Relaxed structures: R-3c Cr2O3(0001) on F-43m CdS(111)A

3 cells of Cr2O3(0001) on 4 of CdS(111)A, with [01-10] along [10-1]; the film is strained by −3.2% and −3.2% in the plane and +2.3% along its normal. The learned potential PET-MAD placed the film on the substrate, for up to three pairs of terminations. DFT then relaxed up to 6 Å on each side of the interface, with the rest of the substrate held and the rest of the film rigid, and the same atoms of each slab alone.

The interface (28 Cd, 48 Cr, 72 O and 28 S atoms), relaxed in r2SCAN+rVV10:
176
Lattice="8.2902 0 0 -4.1451 7.1795 0 0 0 53.76" pbc="T T F"
Cd 2.065 1.183 6.625
S 2.071 5.982 7.436
S 0.082 2.341 7.608
S 4.054 2.338 7.594
S -2.074 6.072 7.612
Cd 6.213 3.579 8.24
Cd 2.073 3.782 8.543
Cd 0.167 7.077 8.551
Cd 3.974 7.077 8.553
S -2.073 3.59 10.854
S 2.073 3.593 11.054
S 0.003 7.178 11.057
S 4.143 7.176 11.06
Cd 2.072 1.197 11.836
Cd 6.218 1.197 11.836
Cd 0 4.786 11.836
Cd 4.145 4.786 11.836
S 2.072 1.197 14.374
S 6.218 1.197 14.374
S 0 4.786 14.374
S 4.145 4.786 14.374
Cd 0 2.393 15.221
Cd 4.145 2.393 15.221
Cd -2.073 5.983 15.221
Cd 2.072 5.983 15.221
S 0 2.393 17.759
S 4.145 2.393 17.759
S -2.073 5.983 17.759
S 2.072 5.983 17.759
Cd 0 0 18.605
Cd 4.145 0 18.605
Cd -2.073 3.59 18.605
Cd 2.072 3.59 18.605
S 0 0 21.143
S 4.145 0 21.143
S -2.073 3.59 21.143
S 2.072 3.59 21.143
Cd 2.072 1.197 21.989
Cd 6.218 1.197 21.989
Cd 0 4.786 21.989
Cd 4.145 4.786 21.989
S 1.96 1.222 24.507
S 6.268 1.197 24.506
S 4.208 4.72 24.493
S 0.018 4.934 24.516
Cd 4.12 2.299 25.17
Cd -0.042 2.527 25.35
Cd 2.202 5.984 25.316
Cd -2.103 6.01 25.418
S 4.038 2.108 27.724
S -0.408 3.136 27.797
S 2.257 5.933 27.839
S -2.549 6.375 27.877
Cd 2.033 3.448 28.4
Cd -0.122 6.121 28.434
Cd 5.364 4.004 28.657
Cr 3.699 6.33 29.854
Cr 3.702 1.406 30.041
Cr -0.409 3.573 30.13
O 2.188 2.221 30.618
O 3.75 4.564 30.551
O -0.422 1.917 30.717
O 5.136 2.271 30.698
O -1.867 4.537 30.703
O 0.942 4.637 30.68
O -0.407 6.882 30.689
O 2.231 6.931 30.754
O -3.193 6.985 30.819
Cr 2.346 3.812 31.717
Cr 6.429 1.331 31.786
Cr -1.831 6.142 31.77
Cr 5.064 3.796 31.938
Cr 0.934 1.351 31.962
Cr 0.936 6.142 31.952
O 2.315 0.486 33.033
O 6.426 2.892 33.023
O 1.025 3.026 32.997
O 3.624 3.03 33.001
O 2.314 5.278 33.025
O -0.51 5.406 33.045
O 5.16 5.387 33.049
O 5.137 0.586 33.053
O 7.774 0.642 33.065
Cr 3.691 1.379 34.038
Cr -0.45 3.761 34.03
Cr 3.699 6.165 34.04
Cr 6.452 1.379 34.366
Cr 2.31 3.771 34.351
Cr -1.828 6.157 34.366
O 2.404 2.119 35.367
O 4.983 2.12 35.368
O -0.451 2.28 35.368
O -1.741 4.512 35.367
O 0.837 4.513 35.368
O 3.694 4.674 35.368
O -3.308 6.906 35.368
O 2.404 6.905 35.367
O -0.451 7.067 35.368
Cr 0.931 1.375 36.366
Cr 5.076 3.769 36.366
Cr 0.931 6.162 36.366
Cr 3.695 1.376 36.694
Cr -0.45 3.769 36.694
Cr 3.695 6.162 36.694
O 5.075 0.471 37.691
O -0.358 0.631 37.692
O 2.221 0.632 37.692
O 0.93 2.864 37.691
O 3.787 3.024 37.692
O 6.366 3.025 37.692
O 5.075 5.257 37.691
O -0.358 5.417 37.692
O 2.221 5.419 37.692
Cr 6.457 1.375 38.688
Cr 2.312 3.769 38.688
Cr -1.833 6.162 38.688
Cr 0.931 1.375 39.019
Cr 5.076 3.769 39.019
Cr 0.931 6.162 39.019
O -0.544 2.12 40.016
O 5.167 2.119 40.014
O 2.313 2.28 40.015
O 1.022 4.512 40.014
O 3.601 4.513 40.016
O -1.832 4.674 40.015
O -3.123 6.905 40.014
O -0.544 6.906 40.016
O 2.313 7.067 40.015
Cr 3.694 1.375 41.013
Cr -0.451 3.769 41.013
Cr 3.694 6.162 41.013
Cr 6.458 1.376 41.341
Cr 2.313 3.769 41.341
Cr -1.832 6.162 41.341
O 7.838 0.471 42.339
O 2.405 0.631 42.339
O 4.984 0.632 42.339
O 3.693 2.864 42.339
O -1.74 3.024 42.339
O 0.839 3.025 42.339
O -0.452 5.257 42.339
O 2.406 5.417 42.339
O 4.984 5.419 42.339
Cr 0.93 1.375 43.235
Cr 5.075 3.768 43.235
Cr 0.93 6.162 43.235
Cr 3.694 1.375 43.763
Cr -0.451 3.768 43.763
Cr 3.694 6.161 43.763
O -0.362 2.109 44.657
O 2.213 2.128 44.659
O 5.087 2.282 44.657
O -1.932 4.522 44.659
O 3.783 4.502 44.657
O 0.941 4.675 44.657
O -0.362 6.895 44.657
O 2.213 6.915 44.659
O -3.204 7.068 44.657
Cr 6.458 1.376 45.693
Cr 2.313 3.769 45.693
Cr -1.832 6.162 45.693
Cr 0.932 1.375 46.006
Cr 5.077 3.768 46.006
Cr 0.932 6.162 46.006
O 2.225 0.457 46.984
O 5.225 0.561 46.983
O 7.781 0.715 46.984
O 6.37 2.85 46.984
O 1.08 2.954 46.983
O 3.636 3.108 46.984
O 2.225 5.243 46.984
O -3.065 5.348 46.983
O -0.509 5.501 46.984
Cr 3.695 1.376 47.216
Cr -0.451 3.77 47.216
Cr 3.695 6.163 47.216

The strained slab of R-3c Cr2O3(0001) alone (48 Cr and 72 O atoms), relaxed in r2SCAN+rVV10:
120
Lattice="8.2902 0 0 -4.1451 7.1795 0 0 0 30.24" pbc="T T F"
Cr 3.671 1.374 6.409
Cr -0.474 3.767 6.409
Cr 3.671 6.16 6.409
O -0.433 2.081 6.956
O 2.191 2.182 6.956
O 5.111 2.252 6.956
O 3.712 4.474 6.956
O -1.954 4.575 6.956
O 0.966 4.645 6.956
O -0.433 6.868 6.956
O -3.179 7.038 6.956
O 2.191 6.968 6.956
Cr 6.435 1.374 8.027
Cr 2.29 3.767 8.027
Cr -1.855 6.16 8.027
Cr 0.908 1.373 8.205
Cr 5.053 3.767 8.205
Cr 0.908 6.16 8.205
O 2.276 0.494 9.298
O 5.131 0.605 9.298
O 7.752 0.627 9.298
O 6.421 2.887 9.298
O 0.985 2.998 9.298
O 3.607 3.02 9.298
O 2.276 5.28 9.298
O -0.538 5.413 9.298
O 5.13 5.392 9.298
Cr 3.672 1.373 10.305
Cr -0.473 3.766 10.305
Cr 3.672 6.159 10.305
Cr 6.435 1.373 10.626
Cr 2.29 3.766 10.626
Cr -1.855 6.159 10.626
O 2.382 2.116 11.634
O 4.961 2.117 11.635
O -0.473 2.277 11.634
O -1.763 4.509 11.634
O 0.816 4.51 11.635
O 3.672 4.67 11.634
O -3.329 6.903 11.635
O 2.382 6.902 11.634
O -0.473 7.064 11.634
Cr 0.909 1.372 12.633
Cr 5.054 3.766 12.633
Cr 0.909 6.159 12.633
Cr 3.673 1.373 12.961
Cr -0.472 3.766 12.961
Cr 3.673 6.159 12.961
O 5.053 0.467 13.958
O 2.199 0.629 13.958
O 7.91 0.628 13.958
O 0.908 2.861 13.958
O 3.765 3.021 13.958
O 6.344 3.022 13.958
O 5.053 5.254 13.958
O -0.38 5.414 13.958
O 2.199 5.415 13.958
Cr 6.435 1.372 14.955
Cr 2.29 3.765 14.955
Cr -1.855 6.159 14.955
Cr 0.909 1.372 15.286
Cr 5.054 3.765 15.286
Cr 0.909 6.159 15.286
O -0.566 2.117 16.282
O 5.145 2.116 16.281
O 2.291 2.277 16.281
O 1 4.509 16.281
O 3.579 4.51 16.282
O -1.854 4.67 16.281
O -3.145 6.902 16.281
O -0.566 6.903 16.282
O 2.291 7.064 16.281
Cr 3.672 1.372 17.28
Cr -0.473 3.766 17.28
Cr 3.672 6.159 17.28
Cr 6.436 1.373 17.608
Cr 2.291 3.766 17.608
Cr -1.854 6.159 17.608
O 7.817 0.467 18.605
O 2.384 0.628 18.605
O 4.962 0.629 18.605
O 3.671 2.861 18.605
O 0.817 3.022 18.605
O 6.529 3.021 18.605
O -0.474 5.254 18.605
O 2.384 5.414 18.605
O 4.962 5.415 18.605
Cr 0.908 1.372 19.502
Cr 5.053 3.765 19.502
Cr 0.908 6.159 19.502
Cr 3.672 1.372 20.029
Cr -0.473 3.765 20.029
Cr 3.672 6.158 20.029
O -0.384 2.106 20.924
O 2.192 2.125 20.925
O 5.065 2.279 20.924
O -1.954 4.518 20.925
O 3.761 4.499 20.924
O 0.92 4.672 20.924
O -0.384 6.892 20.924
O 2.192 6.912 20.925
O -3.225 7.065 20.924
Cr 6.436 1.373 21.959
Cr 2.291 3.766 21.959
Cr -1.854 6.159 21.959
Cr 0.91 1.372 22.273
Cr 5.055 3.765 22.273
Cr 0.91 6.159 22.273
O 2.204 0.454 23.251
O 5.203 0.558 23.25
O 7.759 0.712 23.251
O 6.349 2.847 23.251
O 1.058 2.951 23.25
O 3.614 3.105 23.251
O 2.204 5.24 23.251
O 5.203 5.344 23.25
O -0.531 5.498 23.251
Cr 3.673 1.373 23.483
Cr -0.472 3.766 23.483
Cr 3.673 6.16 23.483

The interface (28 Cd, 48 Cr, 72 O and 28 S atoms), relaxed in r2SCAN+rVV10:
176
Lattice="8.2902 0 0 -4.1451 7.1795 0 0 0 56" pbc="T T F"
S 4.142 2.344 7.077
S -2.031 6.013 7.08
S 2.023 6.007 7.078
Cd 4.143 0.003 8.031
Cd 2.458 3.814 8.073
Cd 5.827 3.816 8.067
Cd 4.139 6.735 8.069
S -0.002 0.014 10.56
S 4.142 0 10.596
S -2.066 3.585 10.56
S 2.059 3.585 10.563
Cd 2.086 1.189 11.402
Cd 6.199 1.188 11.401
Cd -0.005 4.804 11.402
Cd 4.142 4.788 11.421
S 2.072 1.197 13.944
S 6.218 1.197 13.944
S 0 4.786 13.944
S 4.145 4.786 13.944
Cd 0 2.393 14.79
Cd 4.145 2.393 14.79
Cd -2.073 5.983 14.79
Cd 2.072 5.983 14.79
S 0 2.393 17.328
S 4.145 2.393 17.328
S -2.073 5.983 17.328
S 2.072 5.983 17.328
Cd 0 0 18.174
Cd 4.145 0 18.174
Cd -2.073 3.59 18.174
Cd 2.072 3.59 18.174
S 0 0 20.712
S 4.145 0 20.712
S -2.073 3.59 20.712
S 2.072 3.59 20.712
Cd 2.072 1.197 21.559
Cd 6.218 1.197 21.559
Cd 0 4.786 21.559
Cd 4.145 4.786 21.559
S 2.072 1.197 24.097
S 6.218 1.197 24.097
S 0 4.786 24.097
S 4.145 4.786 24.097
Cd 0.002 2.391 24.821
Cd 4.144 2.392 24.824
Cd -2.072 5.985 24.837
Cd 2.074 5.982 25.112
S 0.014 2.385 27.344
S 4.165 2.4 27.346
S -2.083 5.999 27.366
Cd -2.048 3.598 27.719
S 2.075 5.982 27.852
Cd 0.092 0.068 28.442
Cd 4.051 0.064 28.381
Cd 2.086 3.475 28.379
S 2.091 1.23 29.749
Cr 2.137 1.451 31.938
Cr -2.009 3.862 31.888
Cr 2.137 6.255 31.87
O 6.322 2.186 32.467
O 0.688 2.263 32.524
O 3.55 2.329 32.518
O 2.177 4.583 32.473
O -0.577 4.732 32.468
O 4.809 4.661 32.469
O -1.971 6.981 32.543
O 0.668 7.053 32.474
O 3.565 7.123 32.476
Cr 4.905 1.461 33.544
Cr 0.759 3.869 33.546
Cr -3.404 6.247 33.552
Cr -0.633 1.462 33.725
Cr 3.516 3.868 33.725
Cr -0.616 6.248 33.732
O 0.733 0.584 34.824
O 3.603 0.694 34.823
O 6.218 0.722 34.819
O 4.887 2.979 34.814
O -0.548 3.093 34.814
O 2.073 3.121 34.822
O 0.744 5.373 34.823
O -2.074 5.507 34.818
O 3.593 5.482 34.825
Cr 2.136 1.466 35.822
Cr -2.009 3.859 35.822
Cr 2.137 6.254 35.827
Cr 4.9 1.467 36.147
Cr 0.754 3.859 36.147
Cr -3.39 6.252 36.149
O 0.847 2.21 37.155
O 3.425 2.211 37.156
O 6.282 2.372 37.155
O -0.72 4.604 37.156
O 4.992 4.603 37.155
O 2.137 4.765 37.155
O 0.847 6.996 37.155
O 3.425 6.998 37.156
O -2.008 7.158 37.155
Cr -0.626 1.467 38.154
Cr 3.519 3.86 38.154
Cr -0.626 6.253 38.154
Cr 2.137 1.467 38.481
Cr -2.008 3.86 38.481
Cr 2.138 6.253 38.481
O 3.518 0.562 39.479
O 0.663 0.723 39.479
O 6.375 0.722 39.479
O -0.627 2.955 39.479
O 2.23 3.115 39.479
O 4.808 3.117 39.479
O 3.518 5.348 39.479
O -1.915 5.508 39.479
O 0.663 5.51 39.479
Cr 4.9 1.467 40.476
Cr 0.755 3.86 40.476
Cr -3.39 6.253 40.476
Cr -0.627 1.467 40.807
Cr 3.519 3.86 40.807
Cr -0.627 6.253 40.807
O 3.61 2.21 41.802
O 6.189 2.211 41.803
O 0.756 2.372 41.802
O -0.535 4.603 41.802
O 2.044 4.604 41.803
O 4.901 4.765 41.802
O -2.101 6.998 41.803
O 3.61 6.996 41.802
O 0.756 7.158 41.802
Cr 2.137 1.467 42.801
Cr -2.008 3.86 42.801
Cr 2.137 6.253 42.801
Cr 4.901 1.467 43.128
Cr 0.756 3.86 43.128
Cr -3.389 6.253 43.128
O 6.281 0.562 44.126
O 0.848 0.722 44.126
O 3.427 0.723 44.126
O 2.136 2.955 44.126
O -0.718 3.117 44.126
O 4.993 3.115 44.126
O -2.009 5.348 44.126
O 0.848 5.508 44.126
O 3.427 5.51 44.126
Cr -0.627 1.466 45.022
Cr 3.518 3.86 45.022
Cr -0.627 6.253 45.022
Cr 2.137 1.466 45.55
Cr -2.009 3.859 45.55
Cr 2.137 6.252 45.55
O 0.656 2.219 46.446
O 6.371 2.2 46.444
O 3.529 2.373 46.445
O 2.226 4.593 46.444
O 4.801 4.613 46.446
O -0.616 4.766 46.445
O -1.919 6.986 46.444
O 0.656 7.006 46.446
O 3.529 7.16 46.445
Cr 4.901 1.467 47.48
Cr 0.756 3.86 47.48
Cr -3.389 6.253 47.48
Cr -0.625 1.466 47.793
Cr 3.52 3.86 47.793
Cr -0.625 6.253 47.793
O 0.668 0.548 48.771
O 3.668 0.652 48.771
O 6.224 0.806 48.771
O 4.813 2.941 48.771
O -0.477 3.045 48.771
O 2.079 3.199 48.771
O 0.668 5.335 48.771
O 3.668 5.439 48.771
O -2.067 5.593 48.771
Cr 2.137 1.467 49.004
Cr -2.008 3.861 49.004
Cr 2.137 6.254 49.004
